Relaxed structures: amorphous SiO2/HfO2 with an oxide layer of 50% Ti and 50% Y

Each slab has the added oxide between SiO2 below and HfO2 above. Learned potentials melted, quenched and relaxed it. DFT then relaxed only its middle, for up to 12 steps.

A slab (Hf24O110Si24Ti4Y4), relaxed in r2SCAN:
166
Lattice="10.5 0 0 0 10.5 0 0 0 29" pbc="T T F"
O 1.223 1.496 5.388
O 0.797 4.043 5.381
O 8.543 4.627 5.357
O 10.306 6.548 5.379
O 5.775 4.204 5.618
O 3.434 2.932 5.672
O 0.224 9.252 5.717
Si 10.056 5 5.861
Si 1.808 2.898 5.997
Si 1.114 0.074 6.169
Si 7.151 4.893 6.181
O 6.842 6.506 6.213
O 2.092 7.518 6.209
O 2.669 10.062 6.223
Si 0.482 7.724 6.261
O 4.549 8.046 6.519
Si 4.738 3.371 6.575
Si 3.081 8.616 6.857
Si 5.918 7.465 7.15
O 5.706 2.26 7.345
O 0.391 0.531 7.537
O 10.038 4.964 7.492
O 1.788 3.089 7.634
O 7.397 4.171 7.628
O 6.677 8.809 7.632
O 8.363 1.619 7.722
O 4.088 4.281 7.771
O 0.072 7.45 7.837
Si 7.131 2.637 8.112
Si 9.507 0.617 8.345
O 5.611 6.534 8.442
O 2.691 8.867 8.422
O 8.942 9.605 8.45
Si 2.647 4.184 8.507
O 1.87 5.605 8.496
Si 0.286 5.98 8.517
Si 7.537 9.067 8.977
O 7.226 2.518 9.727
O 9.675 1.223 9.837
Si 6.446 6.468 9.845
O 10.083 5.977 9.941
O 7.502 7.719 9.852
Si 3.04 9.287 9.93
O 4.37 10.225 9.89
O 6.943 10.237 9.924
O 7.428 5.209 9.97
O 2.615 3.847 10.12
Si 8.62 2.214 10.555
Si 8.895 5.148 10.638
O 1.882 10.136 10.611
O 9.378 3.627 10.744
O 3.371 7.999 10.865
Si 5.638 10.31 10.864
O 5.472 6.515 11.133
O 1.565 2.01 11.603
Si 2.271 3.46 11.699
O 5.672 1.118 11.781
Si 4.597 7.681 11.874
O 5.617 9.017 11.89
Si 1.634 0.463 11.995
O 8.243 1.641 12.002
O 8.726 5.787 12.081
O 3.709 3.358 12.452
O 0.216 10.399 12.507
O 1.249 4.317 12.694
Si 6.849 1.568 12.807
O 8.647 8.277 13.148
O 2.749 0.232 13.174
Si 8.469 6.693 13.348
O 4.271 7.5 13.412
O 6.534 2.985 13.524
O 1.004 7.713 13.607
Ti 10.343 9.01 13.589
O 6.991 0.496 14.015
Ti 4.646 3.63 14.004
O 6.953 6.57 13.968
Y 6.33 8.863 14.303
Hf 0.124 4.15 14.394
O 9.317 5.903 14.506
O 3.838 5.008 14.611
O 0.039 2.206 14.66
Y 2.591 6.795 14.797
Ti 3.393 0.505 14.897
O 4.415 2.043 15.002
O 4.572 9.759 15.227
O 10.161 9.798 15.2
Hf 7.465 5.436 15.607
Y 6.876 2.008 15.742
O 5.971 4.19 15.687
O 1.369 4.678 15.727
Ti 10.462 0.924 15.95
O 8.699 3.892 15.864
O 1.92 0.54 16.085
O 7.558 8.55 16.063
O 2.226 8.184 16.356
O 8.643 0.922 16.557
O 0.034 2.689 17.513
Hf 8.272 9.601 17.544
O 6.419 0.34 17.615
O 3.377 3.03 17.607
O 3.284 5.652 17.645
O 7.26 5.728 17.561
Hf 2.108 9.553 17.669
O 3.875 0.291 17.796
O 7.062 3.018 17.777
Hf 1.732 4.187 17.802
Y 5.139 4.296 17.833
O 10.428 5.383 17.828
O 0.081 10.342 17.79
Hf 8.919 3.975 18.004
Si 5.197 9.81 18.379
O 4.056 8.563 18.503
O 6.489 8.669 18.591
O 8.943 7.911 18.685
O 1.54 7.973 19.013
Hf 0.028 1.393 19.2
Hf 3.428 1.744 19.227
Hf 3.307 6.84 19.21
Hf 7.148 6.878 19.234
Hf 6.98 1.648 19.284
Hf 10.481 6.749 19.263
O 1.637 2.775 19.406
O 8.851 2.686 19.522
O 5.2 2.753 19.499
O 5.276 5.904 19.543
O 8.575 0.188 19.581
O 1.831 0.253 19.668
O 1.732 5.466 19.704
O 8.689 5.481 19.732
O 5.289 0.172 19.795
O 3.481 1.407 21.353
O 6.986 1.407 21.353
O 10.474 1.41 21.358
O 3.49 6.661 21.358
O 6.985 6.66 21.362
O 10.484 6.662 21.367
O 3.485 4.133 21.544
O 6.984 4.132 21.553
O 10.482 4.136 21.556
O 3.481 9.381 21.552
O 6.984 9.379 21.554
O 10.48 9.382 21.559
Hf 8.73 -0.001 21.842
Hf 1.735 5.252 21.843
Hf 5.235 5.25 21.841
Hf 8.732 5.252 21.848
Hf 1.731 10.499 21.841
Hf 5.233 10.495 21.835
Hf 3.483 2.664 22.935
Hf 6.981 2.659 22.939
Hf 10.481 2.663 22.943
Hf 3.483 7.912 22.945
Hf 6.982 7.912 22.949
Hf 10.482 7.915 22.952
O 1.73 1.371 23.309
O 5.233 1.367 23.305
O 8.728 1.369 23.316
O 1.741 6.62 23.317
O 5.234 6.617 23.318
O 8.731 6.619 23.324
O 1.736 3.812 23.364
O 5.23 3.809 23.365
O 8.73 3.811 23.372
O 1.732 9.063 23.373
O 5.232 9.061 23.368
O 8.73 9.063 23.377

A slab (Hf24O110Si24Ti4Y4), relaxed in r2SCAN:
166
Lattice="10.5 0 0 0 10.5 0 0 0 29" pbc="T T F"
O 5.078 5.465 5.244
O 4.267 8.167 5.191
O 4.216 2.88 5.319
O 3.462 0.288 5.434
O 9.48 2.924 5.631
O 1.594 2.156 5.713
O 6.843 3.628 5.683
O 1.657 8.867 5.83
Si 5.261 3.991 5.944
Si 5.203 6.975 5.87
Si 3.259 9.254 5.941
Si 3.172 1.799 5.99
O 6.788 7.422 5.972
O 10.28 0.239 6.066
O 8.656 5.58 6.153
O 9.494 8.159 6.202
Si 0.085 1.847 6.262
Si 8.335 3.964 6.258
Si 8.275 7.118 6.634
Si 0.212 9.227 6.553
O 4.516 6.729 7.31
O 3.715 9.208 7.511
O 3.427 1.845 7.601
O 4.916 3.97 7.556
O 8.313 3.641 7.838
O 0.013 2.103 7.864
O 0.502 9.185 8.172
O 8.092 7.309 8.254
Si 3.869 7.798 8.309
Si 4.4 2.756 8.53
Si 9.313 2.744 8.732
O 2.362 7.375 8.737
O 5.733 1.923 8.925
O 8.317 1.594 9.344
Si 1.15 8.264 9.315
O 3.372 3.337 9.609
Si 8.742 7.184 9.773
O 10.36 7.384 9.771
O 4.476 8.148 9.789
Si 6.919 2.027 10.048
O 10.135 3.385 9.967
O 8.464 5.762 10.529
O 1.99 9.101 10.457
O 7.269 3.477 10.733
O 8.073 8.322 10.735
Si 2.979 3.96 11.042
O 2.324 5.471 10.956
Si 3.509 8.729 10.997
O 6.438 1.034 11.191
Si 0.109 2.962 11.464
Si 8.144 4.562 11.577
O 4.243 10.014 11.642
O 1.694 3.137 11.671
O 4.317 3.994 11.872
O 10.248 1.476 11.952
O 6.159 7.07 12.125
O 3.24 7.6 12.166
Si 7.282 8.16 12.162
Si 5.593 0.193 12.255
O 9.565 3.961 12.298
Si 2.151 6.375 12.284
O 0.624 6.943 12.33
O 0.061 9.516 12.669
O 6.63 9.536 12.707
O 7.431 4.89 12.986
Y 5.236 5.431 13.133
Si 10.268 8.025 13.149
Si 10.129 0.49 13.244
O 8.604 7.786 13.233
O 5.163 1.147 13.488
O 2.557 5.588 13.638
O 8.682 0.505 13.887
O 0.735 0.899 14.399
O 4.315 3.612 14.521
Si 5.35 2.355 14.591
O 6.926 2.734 14.636
Y 8.742 4.002 14.683
O 0.066 7.761 14.714
O 0.659 3.729 14.899
Ti 2.503 4.239 15.094
O 5.157 6.344 15.099
O 6.971 8.548 15.279
Ti 8.636 7.754 15.404
Y 7.564 0.543 15.693
Ti 0.704 2.019 15.814
O 8.762 5.961 15.898
O 5.184 1.607 16.023
Ti 5.4 7.794 15.955
O 3.837 8.73 16.017
O 9.233 2.274 16.076
O 2.503 2.579 16.175
Y 1.785 7.813 16.196
O 9.16 9.324 16.205
O 2.652 5.43 16.405
O 0.409 1.12 17.498
Hf 4.165 2.341 17.605
O 1.823 9.492 17.583
O 5.73 10.183 17.598
O 5.231 4.111 17.672
O 0.031 7.421 17.706
O 5.268 7.3 17.767
O 7.977 3.982 17.9
O 10.482 4.075 17.852
O 7.951 7.493 17.921
O 8.213 0.511 17.997
Hf 9.174 5.725 18.126
O 2.836 7.328 18.109
Hf 9.323 2.345 18.243
Hf 9.169 9.104 18.21
Hf 3.915 9.27 18.161
Hf 3.892 5.551 18.306
O 3.308 0.801 18.623
O 2.906 3.659 18.641
Hf 1.403 0.341 19.172
O 5.54 2.103 19.209
Hf 6.551 0.306 19.337
Hf 6.568 3.929 19.343
Hf 1.324 7.564 19.447
Hf 1.176 4.131 19.501
Hf 6.496 7.428 19.464
O 0.084 9.313 19.604
O 0.433 2.218 19.693
O 5.369 5.664 19.724
O 0.066 5.86 19.669
O 7.915 5.722 19.817
O 5.316 9.109 19.777
O 8.018 2.295 19.889
O 2.59 5.753 19.936
O 2.657 9.167 19.949
O 7.886 9.165 19.856
O 1.542 0.464 21.546
O 6.791 0.461 21.547
O 1.541 3.962 21.548
O 6.789 3.963 21.548
O 1.541 7.463 21.545
O 6.792 7.459 21.545
O 4.069 0.463 21.747
O 9.321 0.46 21.746
O 4.069 3.966 21.746
O 9.319 3.957 21.747
O 4.07 7.463 21.744
O 9.32 7.46 21.744
Hf 2.959 2.214 22.031
Hf 8.208 2.209 22.032
Hf 2.958 5.715 22.031
Hf 8.209 5.71 22.031
Hf 2.959 9.212 22.031
Hf 8.21 9.211 22.031
Hf 0.297 0.459 23.134
Hf 5.544 0.461 23.133
Hf 0.295 3.958 23.134
Hf 5.544 3.963 23.134
Hf 0.294 7.459 23.132
Hf 5.547 7.461 23.133
O 1.593 2.21 23.504
O 6.839 2.211 23.503
O 1.593 5.713 23.505
O 6.843 5.714 23.505
O 1.593 9.211 23.504
O 6.841 9.214 23.503
O 4.399 2.215 23.559
O 9.651 2.208 23.558
O 4.402 5.715 23.558
O 9.652 5.709 23.556
O 4.401 9.211 23.558
O 9.651 9.209 23.558

A slab (Hf24O110Si24Ti4Y4), relaxed in r2SCAN:
166
Lattice="10.5 0 0 0 10.5 0 0 0 29" pbc="T T F"
O 6.141 0.869 5.292
O 4.824 8.987 5.413
O 6.362 3.542 5.518
O 5.346 5.989 5.47
O 8.602 1.873 5.579
O 3.577 0.885 5.912
Si 7.016 2.098 5.919
Si 4.957 0.007 6.02
O 10.083 3.88 6.042
O 0.947 1.643 6.053
O 1.465 5.712 6.146
O 9.335 6.486 6.103
Si 5.143 7.518 6.08
Si 9.977 2.309 6.388
Si 5.979 4.816 6.448
Si 10.425 5.354 6.598
O 6.708 7.78 6.56
Si 2.174 0.802 6.733
O 1.809 9.721 6.704
O 3.753 7.246 6.943
Si 7.979 6.825 6.978
O 7.331 5.355 7.167
Si 2.366 6.455 7.297
O 6.782 2.084 7.531
O 5.356 10.391 7.617
O 5.014 4.557 7.729
O 1.222 7.476 7.842
O 9.706 1.882 7.934
Si 1.21 9.049 8.052
O 10.347 5.186 8.213
O 2.41 1.189 8.329
O 8.545 7.534 8.298
O 10.334 9.829 8.327
Si 6.513 0.741 8.388
O 2.702 5.34 8.424
O 7.905 10.429 8.407
Si 9.359 0.531 8.768
Si 4.13 4.897 9.045
O 2.171 9.379 9.362
Si 2.286 0.46 9.759
Si 10.094 4.996 9.798
O 4.648 6.26 9.824
O 5.997 1.109 9.855
Si 8.422 7.304 9.882
O 4.224 3.573 9.981
O 8.684 5.721 10.145
O 9.12 0.397 10.41
O 0.886 0.938 10.38
O 9.959 3.52 10.455
O 7.147 7.999 10.513
O 0.886 5.639 10.605
O 9.722 7.992 10.62
O 3.469 0.756 10.846
Y 6.978 10.074 11.09
Ti 4.6 2.219 11.191
Si 4.532 7.103 11.234
O 2.86 7.352 11.412
Si 10.39 0.495 11.643
O 4.917 8.685 11.631
Si 1.652 6.362 11.798
Si 9.974 3.258 12.079
Si 9.687 8.014 12.243
O 5.958 1.585 12.363
O 9.573 1.719 12.402
O 5.214 6.242 12.383
O 3.631 3.03 12.51
O 9.725 9.621 12.548
O 1.014 3.283 12.58
O 1.242 0.355 12.717
O 0.598 7.263 12.68
O 9.061 4.323 12.843
O 2.289 5.423 12.982
O 8.497 7.196 12.954
Y 3.176 9.598 13.003
Si 2.397 3.781 13.226
O 7.05 9.94 13.215
Y 6.255 7.703 13.529
Si 6.189 0.72 13.774
O 4.728 0.128 14.132
Hf 8.859 5.504 14.437
O 4.019 8.041 14.463
Hf 0.346 0.074 14.579
O 1.511 9.047 14.624
O 2.382 3.583 14.82
O 6.996 1.571 14.924
Y 1.405 6.857 15.029
O 9.627 2.222 15.213
O 0.083 4.786 15.204
O 7.247 6.46 15.233
O 9.741 7.195 15.237
O 6.442 8.881 15.575
O 1.445 1.249 15.714
Ti 0.801 3.129 15.705
O 7.748 4.012 15.735
Si 8.107 2.399 15.795
O 9.32 10.06 15.811
Ti 4.642 8.972 15.886
O 4.776 5.616 16.282
Hf 8.299 8.229 16.256
O 3.587 10.295 16.403
Hf 6.62 5.379 17.003
O 1.906 6.515 16.984
O 8.205 1.921 17.403
O 0.972 3.027 17.517
Hf 2.7 1.03 17.587
O 3.956 2.582 17.593
O 4.433 7.991 17.568
O 7.568 6.998 17.739
O 9.853 8.464 17.718
Hf 9.418 0.181 17.825
Hf 3.6 6.109 17.77
O 7.653 9.669 17.899
O 0.994 10.457 18.233
O 7.859 4.399 18.463
O 5.285 5.023 18.663
O 3.807 0.081 19.014
O 2.682 4.782 19.176
Ti 7.92 2.928 19.283
Hf 4.394 3.375 19.291
Hf 8.034 8.32 19.336
Hf 0.62 8.683 19.293
Hf 1.114 3.575 19.423
Hf 4.33 8.819 19.421
O 2.598 7.784 19.683
O 9.474 9.923 19.72
O 2.485 2.256 19.81
O 6.179 2.385 19.79
O 9.7 2.484 19.757
O 9.723 7.285 19.926
O 6.11 7.881 19.889
O 0.873 3.465 21.499
O 4.367 3.467 21.497
O 7.875 3.464 21.496
O 0.872 8.714 21.494
O 4.367 8.716 21.494
O 7.875 8.715 21.492
O 0.876 0.938 21.689
O 4.375 0.942 21.688
O 7.876 0.94 21.69
O 0.878 6.186 21.69
O 4.375 6.19 21.689
O 7.877 6.188 21.684
Hf 2.625 2.059 21.982
Hf 6.126 2.057 21.98
Hf 9.627 2.056 21.982
Hf 2.625 7.307 21.98
Hf 6.127 7.306 21.975
Hf 9.628 7.305 21.977
Hf 0.876 4.721 23.083
Hf 4.375 4.724 23.081
Hf 7.877 4.723 23.077
Hf 0.875 9.97 23.079
Hf 4.375 9.973 23.078
Hf 7.876 9.969 23.077
O 6.125 3.432 23.448
O 2.623 8.681 23.45
O 6.125 8.68 23.443
O 9.625 8.678 23.447
O 2.626 0.623 23.508
O 6.125 0.621 23.507
O 9.626 0.619 23.509
O 2.624 3.431 23.454
O 9.626 3.429 23.452
O 2.628 5.873 23.51
O 6.128 5.872 23.504
O 9.625 5.872 23.506

A slab (Hf24O110Si24Ti4Y4), relaxed in r2SCAN:
166
Lattice="10.5 0 0 0 10.5 0 0 0 29" pbc="T T F"
O 1.266 4.502 5.235
O 0.423 7.21 5.343
O 9.204 5.132 5.412
O 2.024 1.841 5.561
O 6.231 4.824 5.6
O 1.295 9.807 5.628
O 7.524 7.031 5.669
O 6.347 9.361 5.75
Si 0.225 5.643 5.8
O 9.134 9.117 5.783
O 3.734 3.728 5.944
Si 7.704 5.474 6.006
Si 2.143 3.384 6.064
Si 0.193 8.676 6.068
Si 7.675 8.526 6.23
O 3.873 10.435 6.152
Si 2.305 0.413 6.294
Si 4.957 4.532 6.628
Si 5.14 9.681 6.825
O 4.251 5.845 7.267
O 0.579 5.734 7.393
O 1.551 3.405 7.606
O 7.866 5.01 7.555
O 4.654 8.32 7.564
O 0.396 8.59 7.66
O 5.615 3.677 7.845
O 2.048 0.667 7.878
O 7.579 8.41 7.856
O 5.914 10.472 8.027
O 7.849 2.363 8.294
Si 7.139 3.821 8.374
Si 4.088 7.032 8.354
Si 1.022 4.642 8.518
O 2.556 7.418 8.705
Si 7.001 9.549 8.85
Si 1.189 8.236 9.008
O 8.167 0.018 9.388
Si 1.759 0.551 9.456
O 10.204 4.673 9.496
O 2.202 4.878 9.621
Si 7.848 1.568 9.727
O 4.932 6.606 9.654
O 0.258 1.02 9.814
O 7.169 4.209 9.947
O 0.162 7.321 9.884
O 1.733 9.484 9.855
O 6.14 9.134 10.17
O 6.322 1.817 10.307
O 2.751 1.387 10.427
Si 10.185 5.928 10.565
O 4.764 4.105 10.711
O 8.845 2.027 10.936
Si 6.163 3.326 10.888
Si 4.804 5.724 11.002
Si 10.151 1.119 11.327
Si 2.191 4.979 11.269
O 8.745 6.054 11.262
O 0.755 5.561 11.735
O 3.362 6.022 11.682
Si 5.969 9.258 11.768
Si 2.462 1.968 11.948
O 2.443 3.584 11.989
O 6.063 5.979 11.951
O 9.627 10.298 12.111
O 0.872 1.634 12.275
O 7.136 8.223 12.295
O 6.568 3.282 12.425
O 4.561 8.807 12.381
O 6.587 0.023 12.64
Ti 7.695 6.44 12.639
O 3.567 1.443 12.971
Hf 8.375 9.49 13.351
O 8.928 7.528 13.694
Si 7.348 3.418 13.82
O 8.61 2.456 13.892
O 7.767 5.023 14.079
Ti 4.448 8.12 14.147
Y 5.136 1.03 14.316
O 5.062 6.534 14.43
O 6.215 3.048 14.935
O 2.813 8.235 14.921
O 5.594 9.305 15.03
O 8.231 10.137 15.213
O 1.621 2.476 15.284
O 1.198 5.923 15.259
Y 9.399 6.26 15.481
Y 9.742 1.917 15.563
O 3.487 0.4 15.685
O 0.693 0.194 15.778
Ti 1.74 4.266 15.918
Y 5.858 5.196 15.931
Si 2.061 1.046 15.975
O 7.323 7.084 16.02
O 3.525 4.525 16.076
O 10.169 4.072 16.215
Ti 1.736 7.554 16.18
O 0.014 8.122 16.246
Hf 7.091 8.921 16.477
O 9.345 0.98 17.492
O 5.243 1.065 17.565
O 2.152 1.196 17.622
O 4.993 6.331 17.616
O 2.051 9.026 17.573
O 9.162 6.153 17.696
O 2.159 6.464 17.691
Hf 10.482 9.77 17.657
O 1.702 3.898 17.821
O 5.483 3.83 17.937
O 5.645 8.95 17.913
O 8.57 8.911 17.972
Hf 3.88 10.143 17.97
Hf 3.678 4.78 18.167
Hf 10.149 4.493 18.28
O 8.48 3.453 18.361
Hf 5.399 2.207 19.11
Hf 5.312 7.386 19.229
Hf 9 1.81 19.283
Hf 9.022 7.344 19.256
O 0.214 8.493 19.273
Hf 1.89 2.169 19.383
Hf 1.988 7.585 19.363
O 3.688 8.618 19.431
O 3.594 3.231 19.497
O 0.281 0.596 19.615
O 3.695 0.757 19.666
O 7.13 1.23 19.735
O 0.139 3.073 19.678
O 0.174 5.986 19.712
O 7.158 6.715 19.712
O 3.657 6.09 19.759
O 1.934 4.338 21.33
O 5.438 4.329 21.333
O 8.934 4.333 21.33
O 1.929 9.583 21.33
O 5.435 9.58 21.335
O 8.926 9.583 21.333
O 1.934 1.608 21.531
O 5.435 1.605 21.538
O 8.932 1.608 21.534
O 1.932 6.86 21.515
O 5.431 6.854 21.523
O 8.929 6.857 21.52
Hf 0.181 0.493 21.819
Hf 3.682 0.493 21.826
Hf 7.183 0.491 21.826
Hf 0.181 5.743 21.808
Hf 3.68 5.741 21.813
Hf 7.181 5.738 21.813
Hf 1.935 3.079 22.916
Hf 5.436 3.076 22.92
Hf 8.936 3.079 22.918
Hf 1.931 8.324 22.909
Hf 5.433 8.321 22.913
Hf 8.93 8.322 22.912
O 0.185 1.927 23.347
O 0.183 4.368 23.281
O 3.682 4.367 23.285
O 7.186 4.366 23.288
O 0.182 7.172 23.335
O 3.679 7.172 23.339
O 7.181 7.17 23.34
O 0.177 9.613 23.284
O 3.677 9.612 23.288
O 7.18 9.61 23.293
O 3.684 1.927 23.352
O 7.186 1.925 23.354

A slab (Hf24O110Si24Ti4Y4), relaxed in r2SCAN:
166
Lattice="10.5 0 0 0 10.5 0 0 0 29" pbc="T T F"
O 4.432 2.27 5.15
O 1.666 3.479 5.267
O 6.175 0.134 5.436
O 9.395 3.806 5.494
O 7.003 2.709 5.568
O 8.606 9.774 5.819
Si 5.783 1.675 5.877
Si 3.135 2.977 5.883
O 7.207 5.324 6.11
O 6.801 7.912 6.092
O 0.163 8.031 6.142
Si 0.353 3.848 6.218
Si 7.929 3.869 6.221
Si 7.053 9.508 6.262
O 0.58 0.2 6.376
O 3.737 4.37 6.448
O 2.503 6.864 6.595
Si 10.016 9.482 6.559
O 0.433 5.36 6.835
O 2.725 1.775 6.889
Si 6.63 6.561 6.997
Si 0.928 6.899 7.048
Si 3.577 5.791 7.194
O 5.041 6.431 7.286
Si 1.262 1.297 7.378
O 0.365 2.667 7.365
O 5.627 1.62 7.512
O 8.175 3.65 7.807
O 6.676 9.743 7.835
O 9.646 9.429 8.127
O 7.392 6.573 8.442
Si 6.426 0.661 8.569
O 2.892 5.455 8.626
O 0.65 7.372 8.603
O 1.536 0.612 8.807
O 7.923 1.244 8.832
Si 8.281 2.805 9.152
Si 10.074 8.582 9.466
O 9.782 3.137 9.664
Si 1.95 6.253 9.658
Si 7.902 6.579 9.946
O 5.705 0.315 9.996
O 8.682 8.011 10.083
O 7.2 3.379 10.18
O 9.098 5.554 10.203
Si 1.692 1.219 10.35
O 2.643 2.551 10.405
O 1.061 5.159 10.369
O 2.758 7.331 10.451
Si 10.131 4.42 10.595
O 0.611 8.987 10.574
O 6.639 5.97 10.745
O 4.809 4.007 10.816
O 2.563 0.119 11.085
Si 6.356 4.399 11.121
O 0.356 1.447 11.236
Si 3.825 2.9 11.486
Ti 2.483 8.882 11.472
Si 5.332 0.117 11.61
O 4.631 1.567 11.975
O 4.378 9.27 11.957
O 10.048 3.879 12.09
Si 10.228 2.292 12.493
O 6.789 4.103 12.621
O 6.515 10.312 12.678
O 3.162 3.649 12.762
O 9.292 7.551 13.018
O 8.873 1.703 13.054
O 1.831 8.444 13.069
O 6.581 6.968 13.248
O 0.867 2.373 13.634
Ti 0.207 8.281 13.912
Si 7.993 7.157 13.96
Y 5.41 8.54 14.06
Si 3.531 3.962 14.306
Y 7.955 0.291 14.37
O 4.992 3.339 14.604
Hf 6.93 3.99 14.566
O 3.235 5.508 14.664
O 8.369 5.727 14.755
O 10.338 9.842 14.816
O 7.812 8.493 14.899
Si 1.021 2.974 15.111
O 0.473 7.04 15.155
O 2.656 2.994 15.331
O 6.035 10.25 15.39
O 2.761 0.256 15.466
O 0.573 4.459 15.494
O 7.266 2.321 15.587
Y 4.589 1.237 15.983
Ti 2.259 6.453 16.003
O 5.604 7.293 15.998
O 0.189 1.93 16.053
O 2.877 8.063 16.131
Hf 1.126 0.011 16.307
O 6.374 4.737 16.313
Hf 9.67 5.694 16.411
O 8.903 4.069 17.248
Y 6.846 8.823 17.191
Ti 5.346 6.049 17.319
O 3.503 5.942 17.391
O 8.672 7.097 17.43
O 0.872 6.506 17.544
Hf 7.037 3.205 17.612
O 4.71 9.98 17.633
O 8.926 9.698 17.756
O 5.162 2.202 17.906
O 1.39 9.187 17.923
O 1.407 1.236 17.991
Hf 10.311 2.602 18.107
O 8.389 1.799 18.204
Hf 3.545 8.314 18.23
Hf 10.147 8.101 18.434
O 5.454 7.472 18.498
O 6.061 4.649 18.722
O 0.639 4.15 18.763
Hf 5.021 0.485 19.428
O 6.76 9.885 19.371
Hf 8.544 0.268 19.521
Hf 1.455 0.118 19.648
Hf 1.586 5.694 19.552
O 3.312 9.786 19.691
Hf 4.737 3.533 19.765
O 2.885 7.257 19.797
O 3.167 4.54 19.866
O 10.219 9.582 19.916
O 10.28 1.651 19.954
O 3.496 1.859 20.024
O 10.397 6.927 19.995
O 6.442 2.024 20.054
O 1.468 0.535 21.653
O 4.97 0.539 21.653
O 8.476 0.535 21.654
O 1.467 5.785 21.654
O 4.966 5.788 21.652
O 8.476 5.787 21.654
O 1.468 3.064 21.849
O 4.965 3.066 21.846
O 4.964 8.315 21.849
O 8.465 3.064 21.851
O 1.464 8.313 21.852
O 8.462 8.313 21.852
Hf 3.216 1.952 22.136
Hf 6.714 1.954 22.137
Hf 10.217 1.95 22.137
Hf 3.214 7.203 22.138
Hf 6.713 7.202 22.139
Hf 10.214 7.2 22.139
Hf 1.468 4.537 23.238
Hf 4.965 4.538 23.236
Hf 8.469 4.537 23.238
Hf 1.466 9.788 23.238
Hf 4.965 9.788 23.238
Hf 8.466 9.787 23.238
O 3.215 0.583 23.609
O 6.717 0.582 23.608
O 10.217 0.581 23.611
O 3.215 5.833 23.611
O 6.716 5.831 23.608
O 10.218 5.832 23.613
O 3.217 3.391 23.663
O 6.713 3.392 23.662
O 10.217 3.391 23.66
O 3.216 8.643 23.664
O 6.711 8.641 23.666
O 10.213 8.641 23.663
